Relaxed surfaces of ZrSb2Zn (Pmmn)

Miller indices refer to the conventional cell with roughly a = 4.0 Å, b = 4.0 Å, c = 11.3 Å. A slab's termination, or an adsorbate's site, needn't be the most stable one. Unless it was free, the lattice is the bulk crystal's, which may come from another functional.

A (001) slab (4 Sb, 2 Zn and 2 Zr atoms), relaxed in RPBE:
8
Lattice="4.0119 0 0 0 4.0331 0 0 0 23.7653" pbc="T T F"
Sb 3.009 3.025 7.462
Zn 1.003 1.008 7.671
Zr 1.003 3.025 9.817
Sb 3.009 1.008 10.809
Sb 1.003 3.025 12.956
Zr 3.009 1.008 13.948
Zn 3.009 3.025 16.094
Sb 1.003 1.008 16.304

A (001) slab with H added as an adsorbate (1 H, 16 Sb, 8 Zn and 8 Zr atoms), relaxed in RPBE with the first 16 atoms held:
33
Lattice="0 8.0661 0 -8.0239 -4.0331 0 0 0 23.7653" pbc="T T F"
Sb -5.015 -1.008 6.212
Sb -5.015 3.025 6.212
Sb -1.003 3.025 6.212
Sb -1.003 7.058 6.212
Zn -7.021 -3.025 6.421
Zn -7.021 1.008 6.421
Zn -3.009 1.008 6.421
Zn -3.009 5.041 6.421
Zr -7.021 -1.008 8.567
Zr -3.009 -1.008 8.567
Zr -7.021 3.025 8.567
Zr -3.009 3.025 8.567
Sb -5.015 1.008 9.559
Sb -1.003 1.008 9.559
Sb -5.015 5.041 9.559
Sb -1.003 5.041 9.559
Sb -7.096 -1.008 11.611
Sb -2.928 -1.008 11.609
Sb -6.98 3.025 11.735
Sb -3.043 3.025 11.735
Zr -5.011 0.881 12.746
Zr -0.999 1.008 12.738
Zr -0.999 5.043 12.738
Zr -5.011 5.17 12.746
H -5.016 -1.007 13.416
Zn -5.011 3.027 14.81
Zn -1.038 3.026 14.869
Zn -0.96 7.059 14.87
Sb -6.995 -3.011 15.108
Sb -6.994 0.997 15.108
Sb -3.029 0.997 15.109
Sb -3.028 5.057 15.109
Zn -5.011 -1.007 15.218

A (001) slab with H added as an adsorbate (1 H, 16 Sb, 8 Zn and 8 Zr atoms), relaxed in RPBE with the first 16 atoms held:
33
Lattice="0 8.0661 0 -8.0239 -4.0331 0 0 0 23.7653" pbc="T T F"
Sb -5.015 -1.008 6.212
Sb -5.015 3.025 6.212
Sb -1.003 3.025 6.212
Sb -1.003 7.058 6.212
Zn -7.021 -3.025 6.421
Zn -7.021 1.008 6.421
Zn -3.009 1.008 6.421
Zn -3.009 5.041 6.421
Zr -7.021 -1.008 8.567
Zr -3.009 -1.008 8.567
Zr -7.021 3.025 8.567
Zr -3.009 3.025 8.567
Sb -5.015 1.008 9.559
Sb -1.003 1.008 9.559
Sb -5.015 5.041 9.559
Sb -1.003 5.041 9.559
Sb -7.021 -1.017 11.689
Sb -3.008 -1.009 11.673
Sb -7.021 3.031 11.685
Sb -3.01 3.024 11.673
Zr -5.011 1.006 12.681
Zr -1.059 1.007 12.722
Zr -4.958 5.04 12.722
Zr -1.007 5.04 12.681
Zn -4.971 -0.964 14.794
Zn -4.969 2.981 14.791
Zn -1.047 3.069 14.794
Zn -1.048 7.014 14.791
Sb -7.021 -3.027 14.891
Sb -7.021 1.007 15.023
Sb -2.996 1.007 15.073
Sb -3.022 5.04 15.073
H -7.021 -3.027 16.613

A (001) slab (16 Sb, 8 Zn and 8 Zr atoms), relaxed in RPBE with the first 16 atoms held:
32
Lattice="0 8.0661 0 -8.0239 -4.0331 0 0 0 23.7653" pbc="T T F"
Sb -5.015 -1.008 6.212
Sb -5.015 3.025 6.212
Sb -1.003 3.025 6.212
Sb -1.003 7.058 6.212
Zn -7.021 -3.025 6.421
Zn -7.021 1.008 6.421
Zn -3.009 1.008 6.421
Zn -3.009 5.041 6.421
Zr -7.021 -1.008 8.567
Zr -3.009 -1.008 8.567
Zr -7.021 3.025 8.567
Zr -3.009 3.025 8.567
Sb -5.015 1.008 9.559
Sb -1.003 1.008 9.559
Sb -5.015 5.041 9.559
Sb -1.003 5.041 9.559
Sb -7.023 -1.008 11.693
Sb -3.007 -1.008 11.695
Sb -7.02 3.025 11.695
Sb -3.01 3.025 11.697
Zr -5.016 1.006 12.697
Zr -1.002 1.009 12.702
Zr -5.016 5.045 12.697
Zr -1.001 5.042 12.702
Zn -5.016 3.027 14.846
Zn -1.038 3.026 14.839
Zn -0.973 7.059 14.837
Zn -5.018 -1.007 14.86
Sb -7.016 -3.009 15.047
Sb -7.016 0.996 15.047
Sb -3.015 0.995 15.045
Sb -3.015 5.058 15.045

A (001) slab with OH added as an adsorbate (1 H, 1 O, 16 Sb, 8 Zn and 8 Zr atoms), relaxed in RPBE with the first 16 atoms held:
34
Lattice="0 8.0661 0 -8.0239 -4.0331 0 0 0 23.7653" pbc="T T F"
Sb -5.015 -1.008 6.212
Sb -5.015 3.025 6.212
Sb -1.003 3.025 6.212
Sb -1.003 7.058 6.212
Zn -7.021 -3.025 6.421
Zn -7.021 1.008 6.421
Zn -3.009 1.008 6.421
Zn -3.009 5.041 6.421
Zr -7.021 -1.008 8.567
Zr -3.009 -1.008 8.567
Zr -7.021 3.025 8.567
Zr -3.009 3.025 8.567
Sb -5.015 1.008 9.559
Sb -1.003 1.008 9.559
Sb -5.015 5.041 9.559
Sb -1.003 5.041 9.559
Sb -7.023 -1.03 11.66
Sb -3.002 -1.011 11.665
Sb -3.02 2.994 11.681
Sb -6.997 3.017 11.76
Zr -5.022 0.926 12.748
Zr -1.058 1.003 12.697
Zr -1 5.032 12.677
Zr -4.956 5.055 12.688
Zn -4.906 2.925 14.843
Zn -1.107 3.016 14.762
Sb -6.968 -3.311 14.872
Zn -1.101 6.976 14.86
Zn -5.025 -1.042 14.972
Sb -7.075 0.969 15.014
Sb -3.028 5.019 15.035
Sb -2.977 0.965 15.093
O -6.143 -2.055 16.483
H -6.828 -1.462 16.848

A (001) slab with OH added as an adsorbate (1 H, 1 O, 16 Sb, 8 Zn and 8 Zr atoms), relaxed in RPBE with the first 16 atoms held:
34
Lattice="0 8.0661 0 -8.0239 -4.0331 0 0 0 23.7653" pbc="T T F"
Sb -5.015 -1.008 6.212
Sb -5.015 3.025 6.212
Sb -1.003 3.025 6.212
Sb -1.003 7.058 6.212
Zn -7.021 -3.025 6.421
Zn -7.021 1.008 6.421
Zn -3.009 1.008 6.421
Zn -3.009 5.041 6.421
Zr -7.021 -1.008 8.567
Zr -3.009 -1.008 8.567
Zr -7.021 3.025 8.567
Zr -3.009 3.025 8.567
Sb -5.015 1.008 9.559
Sb -1.003 1.008 9.559
Sb -5.015 5.041 9.559
Sb -1.003 5.041 9.559
Sb -7.018 -1.008 11.692
Sb -3.009 -1.008 11.686
Sb -6.987 3.025 11.726
Sb -3.048 3.025 11.709
Zr -1.005 1.014 12.657
Zr -1.005 5.036 12.657
Zr -5.013 0.948 12.755
Zr -5.013 5.102 12.755
Zn -1.004 7.058 14.834
Zn -5.008 3.025 14.857
Zn -0.994 3.025 14.853
Sb -7.066 -3.049 14.996
Sb -7.066 1.033 14.996
Sb -2.961 1.025 15
Sb -2.961 5.024 15
Zn -4.999 -1.008 15.335
O -5.28 -1.008 17.201
H -4.442 -1.008 17.689

A (001) slab with OH added as an adsorbate (1 H, 1 O, 16 Sb, 8 Zn and 8 Zr atoms), relaxed in RPBE with the first 16 atoms held:
34
Lattice="0 8.0661 0 -8.0239 -4.0331 0 0 0 23.7653" pbc="T T F"
Sb -5.015 -1.008 6.212
Sb -5.015 3.025 6.212
Sb -1.003 3.025 6.212
Sb -1.003 7.058 6.212
Zn -7.021 -3.025 6.421
Zn -7.021 1.008 6.421
Zn -3.009 1.008 6.421
Zn -3.009 5.041 6.421
Zr -7.021 -1.008 8.567
Zr -3.009 -1.008 8.567
Zr -7.021 3.025 8.567
Zr -3.009 3.025 8.567
Sb -5.015 1.008 9.559
Sb -1.003 1.008 9.559
Sb -5.015 5.041 9.559
Sb -1.003 5.041 9.559
Sb -7.02 -1.018 11.671
Sb -3.009 -1.006 11.729
Sb -7.022 3.015 11.671
Sb -3.009 3.011 11.673
Zr -5.086 1.008 12.711
Zr -0.932 1.008 12.711
Zr -5.016 5.018 12.691
Zr -1.002 5.018 12.691
Zn -5.075 -1.089 14.823
Sb -3.009 0.822 14.831
Zn -5.075 3.021 14.804
Zn -0.943 3.021 14.804
Zn -0.943 6.977 14.823
Sb -3.009 4.994 15.024
Sb -7.031 -3.04 15.082
Sb -7.011 0.993 15.082
O -3.009 1.625 16.737
H -3.009 0.898 17.385
